Relaxed structures: KSbO3/KNb0.75Sb0.25O3 on SrTiO3(001)

Each layer is strained to the substrate's lattice, and an alloy is one ordered cell. In a superlattice, the layers' middles were held while the interfaces relaxed.

A superlattice of the two layers (K24Nb8O72Sb16), relaxed in r2SCAN:
120
Lattice="5.524 0 0 0 5.524 0 0 -0.0022 48.0228" pbc="T T T"
Nb 0 0.001 0.008
O 1.383 1.385 0.015
O 4.141 1.384 0.016
Sb 2.762 2.763 0.014
O 1.384 4.142 0.015
O 4.141 4.141 0.016
O 0 0.001 2.008
K 2.762 0.001 2.015
K 0 2.763 2.015
O 2.762 2.762 2.019
Nb 0 0.001 4.021
O 1.382 1.383 4.024
O 4.142 1.383 4.024
Sb 2.762 2.763 4.02
O 1.382 4.142 4.024
O 4.142 4.142 4.024
O 0 0 6.029
K 2.762 0 6.035
K 0 2.762 6.035
O 2.762 2.762 6.029
Nb 0 0 8.039
O 1.38 1.383 8.039
O 4.142 1.38 8.039
Nb 2.762 2.762 8.039
O 1.382 4.144 8.039
O 4.144 4.142 8.039
O 0 0 10.048
K 2.762 0 10.044
K 0 2.762 10.044
O 2.762 2.762 10.049
Nb 0 0 12.058
O 1.382 1.382 12.058
O 4.142 1.383 12.058
Sb 2.762 2.762 12.058
O 1.382 4.142 12.058
O 4.142 4.142 12.058
O 0 0 14.068
K 2.762 0 14.072
K 0 2.762 14.072
O 2.762 2.762 14.067
Nb 0 0 16.078
O 1.381 1.381 16.078
O 4.143 1.381 16.078
Nb 2.762 2.762 16.079
O 1.381 4.144 16.078
O 4.143 4.143 16.078
O 0 0 18.095
K 2.762 0 18.083
K 0 2.762 18.083
O 2.762 2.762 18.083
Nb 0 0 20.098
O 1.385 1.381 20.089
O 4.143 1.385 20.089
Sb 2.762 2.762 20.094
O 1.381 4.139 20.089
O 4.14 4.143 20.089
O 0 0 22.108
K 2.762 0 22.099
K 0 2.762 22.099
O 2.763 2.762 22.097
Sb 0 0 24.099
O 4.1 1.339 24.086
O 1.34 1.424 24.085
Sb 2.762 2.762 24.094
O 4.185 4.099 24.086
O 1.425 4.184 24.085
O 0.001 -0.001 26.089
K 2.762 0 26.079
K 0 2.762 26.079
O 2.761 2.761 26.089
Sb 0 -0.001 28.085
O 1.469 1.292 28.084
O 4.232 1.469 28.081
Sb 2.762 2.761 28.083
O 1.293 4.054 28.084
O 4.055 4.231 28.081
K 2.762 0 30.082
O 5.521 0 30.08
K 0 2.762 30.082
O 2.765 2.762 30.079
Sb 0 -0.001 32.075
O 4.07 1.308 32.078
O 1.308 1.453 32.071
Sb 2.762 2.761 32.075
O 4.216 4.07 32.078
O 1.454 4.215 32.071
O 0.005 -0.001 34.068
K 2.762 -0.001 34.068
K 0 2.761 34.068
O 2.757 2.761 34.068
Sb 0 -0.001 36.062
O 1.454 1.307 36.065
O 4.216 1.453 36.058
Sb 2.762 2.761 36.062
O 1.308 4.069 36.065
O 4.07 4.215 36.058
K 2.762 -0.001 38.055
O 5.519 -0.001 38.055
K 0 2.761 38.055
O 2.767 2.761 38.055
Sb 0 -0.002 40.048
O 1.296 1.464 40.048
O 1.467 4.227 40.048
O 4.058 1.294 40.052
Sb 2.763 2.76 40.05
O 4.229 4.056 40.052
O 0.003 -0.002 42.043
O 2.761 2.76 42.043
K 2.763 -0.002 42.052
K 0.001 2.76 42.052
Sb 0.001 -0.002 44.032
O 1.425 1.338 44.045
O 4.185 1.422 44.044
Sb 2.763 2.76 44.038
O 1.34 4.097 44.045
O 4.1 4.183 44.044
O 0 -0.002 46.022
K 2.763 -0.002 46.03
K 0 2.76 46.03
O 2.763 2.76 46.033
